Relaxed surfaces of ZnAl5O8 (F-43m)

Miller indices refer to the conventional cell with roughly a = 8.2 Å. A slab's termination, or an adsorbate's site, needn't be the most stable one. Unless it was free, the lattice is the bulk crystal's, which may come from another functional.

A (111) slab (30 Al, 48 O and 6 Zn atoms), relaxed in PBEsol with the first 30 atoms held:
84
Lattice="5.7539 0 0 0 9.9661 0 0 0 28.0341" pbc="T T F"
Al 2.877 1.661 11.668
Al 0 6.644 11.668
Zn 0 3.322 12.228
Zn 2.877 8.305 12.228
O 2.877 0.197 12.885
O 1.609 2.393 12.885
O 4.145 2.393 12.885
O 0 5.18 12.885
O 1.268 7.376 12.885
O 4.486 7.376 12.885
O 0 0 12.959
O 2.877 4.983 12.959
Al 1.461 0.843 13.981
Al 4.293 0.843 13.981
Al 2.877 3.297 13.981
Al 1.416 5.826 13.981
Al 4.338 5.826 13.981
Al 0 8.28 13.981
O 2.877 1.661 14.955
O 0 6.644 14.955
O 0 1.526 15.117
O 1.555 4.22 15.117
O 4.199 4.22 15.117
O 2.877 6.509 15.117
O 1.322 9.203 15.117
O 4.432 9.203 15.117
Al 0 3.322 15.752
Al 2.877 8.305 15.752
Al 0 0 16.366
Al 2.877 4.983 16.366
Al 0 3.362 6.917
Zn 2.877 4.961 7.726
Zn 0 0.024 7.751
O 0 1.864 8.238
O 1.284 4.059 8.274
O 4.47 4.059 8.274
O 1.506 9.106 8.326
O 4.248 9.106 8.326
O 2.877 6.683 8.385
O 2.877 1.673 8.551
O 0 6.632 8.554
Al 1.472 7.514 9.176
Al 4.282 7.514 9.176
Al 2.877 9.913 9.154
Al 1.43 2.481 9.312
Al 4.324 2.481 9.312
Al 0 4.99 9.338
O 0 3.313 10.311
O 2.877 8.317 10.294
O 1.486 0.92 10.576
O 4.268 0.92 10.576
O 2.877 3.249 10.558
O 1.34 5.801 10.595
O 4.413 5.801 10.595
O 0 8.21 10.592
Al 2.877 4.997 11.077
Al 0 9.951 11.061
Zn 0 6.653 16.924
Zn 2.877 1.67 17.039
O 1.255 0.726 17.469
O 4.499 0.726 17.469
O 0 3.325 17.516
O 2.877 3.533 17.471
O 1.599 5.733 17.485
O 4.155 5.733 17.485
O 2.877 8.298 17.523
O 0 8.511 17.526
Al 0 1.707 18.613
Al 1.489 4.135 18.744
Al 4.265 4.135 18.744
Al 2.877 6.616 18.709
Al 1.452 9.179 18.696
Al 4.302 9.179 18.696
O 1.435 2.471 19.521
O 4.319 2.471 19.521
O 2.877 9.955 19.498
O 0 0.055 19.642
O 0 4.93 19.571
O 2.877 5 19.583
O 1.47 7.516 19.573
O 4.284 7.516 19.573
Al 0 6.638 19.761
Al 2.877 1.604 20.355
Al 0 0.898 21.424

A (111) slab (15 Al, 24 O and 3 Zn atoms), relaxed in PBEsol with the first 16 atoms held:
42
Lattice="5.7539 0 0 -2.877 4.983 0 0 0 27.4739" pbc="T T F"
Al 2.877 1.661 11.108
Zn 0 3.322 11.668
O 2.877 0.197 12.325
O 1.609 2.393 12.325
O 4.145 2.393 12.325
O 0 0 12.398
Al 1.461 0.843 13.421
Al 4.293 0.843 13.421
Al 2.877 3.297 13.421
O 2.877 1.661 14.395
O 0 1.526 14.557
O -1.555 4.22 14.557
O 1.555 4.22 14.557
Al 0 3.322 15.192
Al 0 0 15.806
Zn 2.877 1.661 16.366
Zn 0 0 7.27
O 0 1.749 7.83
O -1.362 4.108 7.83
O 1.362 4.108 7.83
O 2.877 1.661 8.02
Al -1.402 2.512 8.66
Al 1.402 2.512 8.66
Al 0 4.941 8.66
O 0 3.322 9.785
O 1.519 0.877 10.08
O 4.235 0.877 10.08
O 2.877 3.229 10.08
Al 0 0 10.413
O 1.278 0.738 16.939
O 4.476 0.738 16.939
O 2.877 3.507 16.939
O 0 3.322 16.982
Al 0 1.612 18.117
Al -1.481 4.177 18.117
Al 1.481 4.177 18.117
O 0 0 19.009
O -1.356 2.539 19.088
O 1.356 2.539 19.088
O 0 4.887 19.088
Al 2.877 1.661 19.9
Al 0 3.322 20.575

A (311) slab (25 Al, 40 O and 5 Zn atoms), relaxed in PBEsol with the first 28 atoms held:
70
Lattice="5.7539 0 0 -2.877 9.5418 0 0 0 26.8221" pbc="T T F"
O 1.555 2.204 11.165
O 4.199 2.204 11.165
O 0 7.145 11.204
O 2.877 7.01 11.365
Zn 0 5.205 11.547
Al -1.416 8.247 11.839
Al 1.416 8.247 11.839
Al 2.877 3.483 11.877
Al 0 1.735 12.16
O 0 9.439 12.285
O 2.877 9.401 12.492
O 1.609 4.719 12.576
O 4.145 4.719 12.576
Al 2.877 6.045 13.085
O -1.555 7.408 13.619
O 1.555 7.408 13.619
O 2.877 2.808 13.657
O 0 2.673 13.818
Zn 2.877 0.867 14
Al 1.461 3.91 14.293
Al 4.293 3.91 14.293
Al 2.877 8.688 14.33
Al 0 6.939 14.614
O 2.877 5.102 14.738
O 0 5.064 14.945
O 1.268 0.382 15.029
O 4.486 0.382 15.029
Al 0 1.708 15.538
Al 0 2.688 7.125
O 1.249 3.918 7.748
O 4.505 3.918 7.748
Al 0 5.119 8.4
Zn 2.877 9.528 8.585
O 0 1.939 8.891
O -1.267 6.461 8.892
O 1.267 6.461 8.892
O 2.877 1.915 9.051
Al 1.464 3.031 9.35
Al 4.29 3.031 9.35
Al 0 7.702 9.476
Al 2.877 6.081 9.618
O 0 4.163 9.995
O 2.877 4.296 10.13
O -1.277 9.016 10.076
O 1.277 9.016 10.076
Al 2.877 0.816 10.481
O 1.347 3.068 16.008
O 4.407 3.068 16.008
O 2.877 8.01 16.015
O 0 7.884 16.136
Zn 2.877 6.157 16.429
Al 0 4.311 16.767
Al -1.463 9.196 16.827
Al 1.463 9.196 16.827
O 0 0.794 17.15
Al 2.877 2.566 17.071
O 2.877 0.803 17.16
O -1.251 5.603 17.265
O 1.251 5.603 17.265
Al 0 6.978 17.982
O -1.428 8.108 18.324
O 1.428 8.108 18.324
O 2.877 3.641 18.484
O 0 3.69 18.488
Al -1.433 4.83 18.938
Al 1.433 4.83 18.938
Al 2.877 7.629 19.242
O 0 5.914 19.521
O 2.877 5.852 19.567
Zn 2.877 8.954 21.457

A (211) slab (35 Al, 56 O and 7 Zn atoms), relaxed in PBEsol with the first 40 atoms held:
98
Lattice="5.7539 0 0 0 14.0941 0 0 0 27.2281" pbc="T T F"
O 1.609 4.041 11.221
O 4.145 4.041 11.221
O 0 8.739 11.756
Zn 2.877 0 11.953
O 2.877 1.971 11.953
Al 2.877 5.258 11.953
O 2.877 8.666 11.953
Al 2.877 10.571 11.953
Al 0 12.341 11.979
O 0 1.809 12.088
O 1.555 6.508 12.716
O 4.199 6.508 12.716
Al 1.461 2.945 12.771
Al 4.293 2.945 12.771
O 1.268 13.437 12.882
O 4.486 13.437 12.882
O 2.877 4.041 13.417
Al 0 0.56 13.614
O 0 3.968 13.614
Al 0 5.873 13.614
Al 2.877 7.643 13.64
Zn 0 9.396 13.614
O 0 11.367 13.614
O 2.877 11.206 13.749
O 1.322 1.809 14.377
O 4.432 1.809 14.377
Al 1.416 12.341 14.432
Al 4.338 12.341 14.432
O 1.609 8.739 14.543
O 4.145 8.739 14.543
O 0 13.437 15.078
Al 2.877 1.175 15.275
Al 0 2.945 15.301
Zn 2.877 4.698 15.275
O 2.877 6.669 15.275
Al 2.877 9.956 15.275
O 2.877 13.364 15.275
O 0 6.508 15.41
O 1.555 11.206 16.038
O 4.199 11.206 16.038
Zn 0 11.963 6.148
Al 2.877 12.484 7.079
O 1.629 13.516 8.036
O 4.124 13.516 8.036
Al 0 7.572 8.594
Zn 2.877 9.375 8.629
O 2.877 11.311 8.666
Al 2.877 0.481 8.901
O 0 11.267 9.03
Al 1.423 12.331 9.426
Al 4.331 12.331 9.426
O 1.619 1.694 9.601
O 4.135 1.694 9.601
O 1.296 8.756 9.565
O 4.458 8.756 9.565
Zn 0 4.634 9.842
Al 0 1.215 10.228
O 0 6.653 10.314
Al 0 9.94 10.287
O 2.877 13.273 10.26
Al 2.877 2.874 10.363
O 0 13.433 10.41
O 2.877 6.539 10.593
Al 1.446 7.577 11.05
Al 4.308 7.577 11.05
O 1.351 11.179 11.199
O 4.403 11.179 11.199
O 1.274 4.033 16.118
O 4.48 4.033 16.118
Al 1.454 7.728 16.198
Al 4.3 7.728 16.198
O 0 8.796 16.734
O 2.877 8.781 16.717
O 0 1.954 16.838
Zn 0 0.042 16.901
O 2.877 1.802 16.949
Al 0 5.307 16.985
Al 0 10.538 16.962
Al 2.877 12.285 16.958
O 1.393 6.427 17.562
O 4.36 6.427 17.562
O 1.62 13.479 17.688
O 4.134 13.479 17.688
Al 1.404 2.977 17.787
Al 4.35 2.977 17.787
Al 2.877 5.673 17.975
O 0 4.033 18.331
O 2.877 3.99 18.349
Al 2.877 0.602 18.608
O 0 11.343 18.553
O 2.877 11.38 18.562
O 1.457 1.68 19.143
O 4.296 1.68 19.143
Al 1.454 12.408 19.2
Al 4.3 12.408 19.2
Al 0 0.974 19.781
O 0 13.32 20.016
O 2.877 13.399 19.953

A (100) slab (30 Al, 48 O and 6 Zn atoms), relaxed in PBEsol with the first 30 atoms held:
84
Lattice="8.1373 0 0 0 8.1373 0 0 0 26.1459" pbc="T T F"
Al 2.034 2.034 11.039
Al 6.103 6.103 11.039
O 5.207 1.138 11.935
O 6.999 2.931 11.935
O 1.138 5.207 11.935
O 2.931 6.999 11.935
Al 7.104 1.033 12.04
Al 5.101 3.036 12.04
Al 3.036 5.101 12.04
Al 1.033 7.104 12.04
O 0.934 0.934 12.138
O 3.134 3.134 12.138
O 5.003 5.003 12.138
O 7.203 7.203 12.138
Zn 4.069 0 13.073
Zn 0 4.069 13.073
O 7.203 0.934 14.007
O 5.003 3.134 14.007
O 3.134 5.003 14.007
O 0.934 7.203 14.007
Al 1.033 1.033 14.106
Al 3.036 3.036 14.106
Al 5.101 5.101 14.106
Al 7.104 7.104 14.106
O 2.931 1.138 14.211
O 1.138 2.931 14.211
O 6.999 5.207 14.211
O 5.207 6.999 14.211
Al 6.103 2.034 15.107
Al 2.034 6.103 15.107
Al 6.103 2.034 6.934
O 1.182 1.2 7.949
O 2.886 2.868 7.949
O 5.268 5.253 7.952
O 6.938 6.953 7.952
Al 3 1.058 8.15
Al 1.068 3.011 8.15
O 5.028 0.957 8.185
O 7.178 3.111 8.185
O 0.779 4.848 8.201
Al 7.079 5.137 8.151
Al 5.127 7.069 8.151
O 3.289 7.358 8.201
Zn 4.046 4.09 8.805
Zn 0.022 8.116 8.805
Al 1.048 5.117 10.001
Al 3.021 7.089 10.001
O 3.136 0.967 10.096
Al 5.125 1.057 10.051
Al 7.081 3.012 10.051
O 0.932 3.102 10.096
O 7.172 5.001 10.099
O 2.949 5.188 10.141
O 1.12 7.018 10.141
O 5.034 7.205 10.099
O 7.026 1.112 10.164
O 5.18 2.957 10.164
O 5.034 0.932 16.047
O 1.12 1.12 16.005
O 2.949 2.949 16.005
O 7.172 3.137 16.047
O 0.932 5.035 16.05
O 5.18 5.181 15.981
O 7.026 7.025 15.981
O 3.136 7.171 16.05
Al 3.021 1.048 16.145
Al 1.048 3.021 16.145
Al 7.081 5.125 16.095
Al 5.125 7.081 16.095
Zn 0.022 0.021 17.341
Zn 4.046 4.047 17.341
O 3.289 0.779 17.945
O 0.779 3.29 17.945
Al 5.127 1.068 17.995
Al 7.079 3 17.995
O 7.178 5.026 17.961
Al 1.068 5.126 17.996
Al 3 7.079 17.996
O 5.028 7.18 17.961
O 6.938 1.184 18.194
O 5.268 2.885 18.194
O 2.886 5.269 18.197
O 1.182 6.937 18.197
Al 6.103 6.103 19.212
